Relaxed structures: R-3m PdCoO2(01-12) on P63mc GaN(0001)A

4 cells of PdCoO2(01-12) on 8 of GaN(0001)A, with [01-1-1] along [11-20]; the film is strained by +3.8% and −2.2% in the plane and −0.6% along its normal. The learned potential PET-MAD placed the film on the substrate, for up to three pairs of terminations. DFT then relaxed up to 6 Å on each side of the interface, with the rest of the substrate held and the rest of the film rigid, and the same atoms of each slab alone.

The strained slab of R-3m PdCoO2(01-12) alone (20 Co, 40 O and 20 Pd atoms), relaxed in r2SCAN+rVV10:
80
Lattice="6.3647 0 0 0 11.0241 0 0 0 24" pbc="T T F"
O 5.649 1.748 6.9
O 5.649 4.504 6.9
O 5.649 7.26 6.9
O 5.649 10.016 6.9
Co 4.547 0.37 7.394
Pd 1.213 1.748 7.404
Co 4.547 3.126 7.394
Pd 1.213 4.504 7.404
Co 4.547 5.882 7.394
Pd 1.213 7.26 7.404
Co 4.547 8.638 7.394
Pd 1.213 10.016 7.404
O 3.258 1.748 7.797
O 3.258 4.504 7.797
O 3.258 7.26 7.797
O 3.258 10.016 7.797
O 4.868 0.37 9.203
O 4.868 3.126 9.203
O 4.868 5.882 9.203
O 4.868 8.638 9.203
Pd 0.482 0.369 9.685
Co 3.657 1.748 9.658
Pd 0.482 3.125 9.685
Co 3.657 4.504 9.658
Pd 0.482 5.881 9.685
Co 3.657 7.26 9.658
Pd 0.482 8.637 9.685
Co 3.657 10.016 9.658
O 2.452 0.37 10.156
O 2.452 3.126 10.156
O 2.452 5.882 10.156
O 2.452 8.638 10.156
O 4.091 1.747 11.508
O 4.091 4.503 11.508
O 4.091 7.259 11.508
O 4.091 10.015 11.508
Co 2.889 0.37 12
Pd 6.071 1.744 11.998
Co 2.889 3.126 12
Pd 6.071 4.5 11.998
Co 2.889 5.882 12
Pd 6.071 7.256 11.998
Co 2.889 8.638 12
Pd 6.071 10.012 11.998
O 1.69 1.746 12.502
O 1.69 4.502 12.502
O 1.69 7.258 12.502
O 1.69 10.014 12.502
O 3.33 0.368 13.838
O 3.33 3.124 13.838
O 3.33 5.88 13.838
O 3.33 8.636 13.838
Pd 5.303 0.369 14.304
Co 2.13 1.745 14.344
Pd 5.303 3.125 14.304
Co 2.13 4.501 14.344
Pd 5.303 5.881 14.304
Co 2.13 7.257 14.344
Pd 5.303 8.637 14.304
Co 2.13 10.013 14.344
O 0.924 0.367 14.807
O 0.924 3.123 14.807
O 0.924 5.879 14.807
O 0.924 8.635 14.807
O 2.521 1.743 16.23
O 2.521 4.499 16.23
O 2.521 7.255 16.23
O 2.521 10.011 16.23
Co 1.23 0.365 16.613
Pd 4.567 1.746 16.598
Co 1.23 3.121 16.613
Pd 4.567 4.503 16.598
Co 1.23 5.877 16.613
Pd 4.567 7.258 16.598
Co 1.23 8.633 16.613
Pd 4.567 10.014 16.598
O 0.132 1.742 17.111
O 0.132 4.498 17.111
O 0.132 7.254 17.111
O 0.132 10.01 17.111

The interface (20 Co, 72 Ga, 72 N, 40 O and 20 Pd atoms), relaxed in r2SCAN+rVV10:
224
Lattice="6.3647 0 0 0 11.0241 0 0 0 50.4" pbc="T T F"
Ga 3.207 3.675 7.593
Ga 0.025 9.187 7.593
N 3.183 3.672 9.525
N 0.001 9.184 9.525
N 1.587 0.918 9.672
N 4.774 0.918 9.671
N 6.363 3.671 9.673
N 1.592 6.43 9.671
N 4.769 6.43 9.672
N 3.181 9.183 9.673
Ga 3.182 1.805 10.117
Ga 6.363 1.836 10.065
Ga 1.565 4.607 10.115
Ga 4.8 4.608 10.118
Ga 3.181 7.348 10.065
Ga 6.364 7.317 10.117
Ga 1.617 10.12 10.118
Ga 4.747 10.119 10.115
N 0.001 1.837 12.13
N 3.183 1.847 12.125
N 1.601 4.588 12.125
N 4.766 4.588 12.126
N 3.183 7.349 12.13
N 0.001 7.359 12.125
N 1.584 10.1 12.126
N 4.783 10.1 12.125
Ga 1.589 0.92 12.698
Ga 4.778 0.92 12.697
Ga 0.001 3.671 12.698
Ga 3.183 3.675 12.722
Ga 1.596 6.433 12.697
Ga 4.771 6.433 12.698
Ga 0.001 9.187 12.722
Ga 3.184 9.183 12.698
N 1.591 0.919 14.681
N 4.774 0.919 14.681
N 0 3.675 14.681
N 3.182 3.675 14.681
N 1.591 6.431 14.681
N 4.774 6.431 14.681
N 0 9.187 14.681
N 3.182 9.187 14.681
Ga 0 1.837 15.32
Ga 3.182 1.837 15.32
Ga 1.591 4.593 15.32
Ga 4.774 4.593 15.32
Ga 0 7.349 15.32
Ga 3.182 7.349 15.32
Ga 1.591 10.105 15.32
Ga 4.774 10.105 15.32
N 0 1.837 17.273
N 3.182 1.837 17.273
N 1.591 4.593 17.273
N 4.774 4.593 17.273
N 0 7.349 17.273
N 3.182 7.349 17.273
N 1.591 10.105 17.273
N 4.774 10.105 17.273
Ga 1.591 0.919 17.912
Ga 4.774 0.919 17.912
Ga 0 3.675 17.912
Ga 3.182 3.675 17.912
Ga 1.591 6.431 17.912
Ga 4.774 6.431 17.912
Ga 0 9.187 17.912
Ga 3.182 9.187 17.912
N 1.591 0.919 19.864
N 4.774 0.919 19.864
N 0 3.675 19.864
N 3.182 3.675 19.864
N 1.591 6.431 19.864
N 4.774 6.431 19.864
N 0 9.187 19.864
N 3.182 9.187 19.864
Ga 0 1.837 20.503
Ga 3.182 1.837 20.503
Ga 1.591 4.593 20.503
Ga 4.774 4.593 20.503
Ga 0 7.349 20.503
Ga 3.182 7.349 20.503
Ga 1.591 10.105 20.503
Ga 4.774 10.105 20.503
N 0 1.837 22.455
N 3.182 1.837 22.455
N 1.591 4.593 22.455
N 4.774 4.593 22.455
N 0 7.349 22.455
N 3.182 7.349 22.455
N 1.591 10.105 22.455
N 4.774 10.105 22.455
Ga 1.591 0.919 23.094
Ga 4.774 0.919 23.094
Ga 0 3.675 23.094
Ga 3.182 3.675 23.094
Ga 1.591 6.431 23.094
Ga 4.774 6.431 23.094
Ga 0 9.187 23.094
Ga 3.182 9.187 23.094
N 1.591 0.919 25.047
N 4.774 0.919 25.047
N 0 3.675 25.047
N 3.182 3.675 25.047
N 1.591 6.431 25.047
N 4.774 6.431 25.047
N 0 9.187 25.047
N 3.182 9.187 25.047
Ga 0 1.837 25.686
Ga 3.182 1.837 25.686
Ga 1.591 4.593 25.686
Ga 4.774 4.593 25.686
Ga 0 7.349 25.686
Ga 3.182 7.349 25.686
Ga 1.591 10.105 25.686
Ga 4.774 10.105 25.686
N 6.356 1.832 27.646
N 1.586 4.583 27.601
N 4.737 4.61 27.648
N 0.001 7.341 27.631
N 3.192 7.371 27.639
N 1.56 10.095 27.627
N 4.741 10.119 27.646
N 3.217 1.824 27.658
Ga 1.605 0.91 28.202
Ga 6.363 3.694 28.238
Ga 4.772 6.455 28.224
Ga 3.13 3.664 28.304
Ga 1.609 6.401 28.252
Ga 3.161 9.218 28.326
Ga 6.31 9.191 28.288
Ga 4.8 0.884 28.4
N 6.323 3.749 30.144
N 1.65 6.424 30.137
N 1.626 0.923 30.154
N 3.172 3.638 30.249
N 6.282 9.125 30.194
N 4.785 6.458 30.342
N 2.987 9.183 30.251
N 4.887 1.004 30.42
Ga 4.725 4.581 30.52
Ga 3.226 1.818 30.743
Ga 0.135 1.98 30.665
Ga 0.122 7.33 30.657
Ga 3.143 7.382 30.731
Ga 1.399 10.134 30.736
O 0.439 2.114 32.592
O 0.42 7.589 32.593
O 0.502 10.384 32.595
O 0.396 4.885 32.652
Co 5.623 0.715 33.015
Co 5.655 9.016 33.026
Pd 2.424 2.099 33.106
Co 5.668 3.508 33.096
Pd 2.338 4.864 33.066
Co 5.627 6.226 33.116
Pd 2.413 7.617 33.112
Pd 2.453 10.381 33.155
O 4.416 2.1 33.502
O 4.379 4.856 33.516
O 4.407 7.644 33.507
O 4.438 10.373 33.506
O 6.032 0.733 34.859
O 6.015 3.484 34.909
O 6.015 6.243 34.911
O 6.031 8.993 34.87
Pd 1.634 0.732 35.398
Co 4.821 2.101 35.362
Pd 1.634 3.488 35.395
Co 4.809 4.862 35.381
Pd 1.636 6.238 35.395
Co 4.819 7.629 35.367
Pd 1.635 8.997 35.402
Co 4.835 10.377 35.361
O 3.622 0.727 35.867
O 3.613 3.481 35.87
O 3.613 6.246 35.87
O 3.621 9.004 35.869
O 5.26 2.107 37.21
O 5.258 4.865 37.217
O 5.26 7.621 37.212
O 5.262 10.377 37.212
Co 4.056 0.731 37.709
Pd 0.873 2.106 37.707
Co 4.056 3.487 37.709
Pd 0.873 4.862 37.707
Co 4.056 6.243 37.709
Pd 0.873 7.618 37.707
Co 4.056 8.999 37.709
Pd 0.873 10.374 37.707
O 2.857 2.108 38.211
O 2.857 4.864 38.211
O 2.857 7.62 38.211
O 2.857 10.376 38.211
O 4.497 0.73 39.547
O 4.497 3.486 39.547
O 4.497 6.242 39.547
O 4.497 8.998 39.547
Pd 0.105 0.73 40.013
Pd 0.105 3.486 40.013
Pd 0.105 6.242 40.013
Pd 0.105 8.998 40.013
Co 3.297 2.107 40.053
Co 3.297 4.863 40.053
Co 3.297 7.619 40.053
Co 3.297 10.375 40.053
O 2.091 0.729 40.516
O 2.091 3.485 40.516
O 2.091 6.241 40.516
O 2.091 8.997 40.516
O 3.688 2.104 41.939
O 3.688 4.86 41.939
O 3.688 7.616 41.939
O 3.688 10.372 41.939
Co 2.397 0.727 42.322
Pd 5.734 2.108 42.307
Co 2.397 3.483 42.322
Pd 5.734 4.864 42.307
Co 2.397 6.239 42.322
Pd 5.734 7.62 42.307
Co 2.397 8.995 42.322
Pd 5.734 10.376 42.307
O 1.3 2.104 42.82
O 1.3 4.86 42.82
O 1.3 7.616 42.82
O 1.3 10.372 42.82
